Relaxed point defects in BaPdPt2 (C2/m)

Each is one defect in a periodic cell, named by the atoms that it adds and removes. Nearby atoms may have rearranged, and its site needn't be the most stable one. Unless it was free, the lattice is the bulk crystal's, which may come from another functional.

One Pd vacancy (Ba12Pd11Pt24), relaxed in r2SCAN:
47
Lattice="4.7283 -8.1661 0.0065 4.7283 8.1661 0.0065 -3.1334 0 13.3948" pbc="T T T"
Pd 4.728 -5.444 0.007
Pt 2.364 -1.361 0.003
Pt 7.092 -1.361 0.01
Pd 4.728 -0.015 0.007
Pt 7.083 1.359 0.022
Pt 7.083 4.085 0.022
Pd 4.728 5.459 0.007
Ba 4.738 -2.737 2.077
Ba 0.01 0.014 2.071
Ba 4.756 2.722 2.079
Pd 1.585 -2.688 2.173
Pd 6.314 -0.034 2.179
Pd 1.649 2.722 2.163
Pt 4.708 -5.444 4.257
Pt 2.394 -4.115 4.271
Pt 7.123 1.393 4.278
Pt 7.099 -1.378 4.376
Pt 2.371 -1.344 4.369
Pt 4.73 -0.013 4.368
Pt 2.393 1.356 4.364
Pt 2.393 4.088 4.364
Pt 4.73 5.457 4.368
Ba 4.705 -2.78 6.003
Ba -0.023 0.058 5.996
Ba 4.801 2.722 6.004
Pd 3.162 0.001 6.704
Pd 3.162 5.443 6.704
Ba 1.618 -2.78 7.405
Ba 6.346 0.058 7.412
Ba 1.522 2.722 7.404
Pt -0.776 -1.378 9.032
Pt 3.952 -1.344 9.039
Pt 1.593 -0.013 9.04
Pt 3.93 1.356 9.044
Pt 3.93 4.088 9.044
Pt 1.593 5.457 9.04
Pt 3.929 -4.115 9.137
Pt -0.799 1.393 9.13
Pt 1.616 -5.444 9.151
Pd 4.738 -2.688 11.235
Pd 0.01 -0.034 11.229
Pd 4.674 2.722 11.245
Ba 1.585 -2.737 11.331
Ba 6.313 0.014 11.337
Ba 1.567 2.722 11.328
Pt -0.76 1.359 13.385
Pt -0.76 4.085 13.385
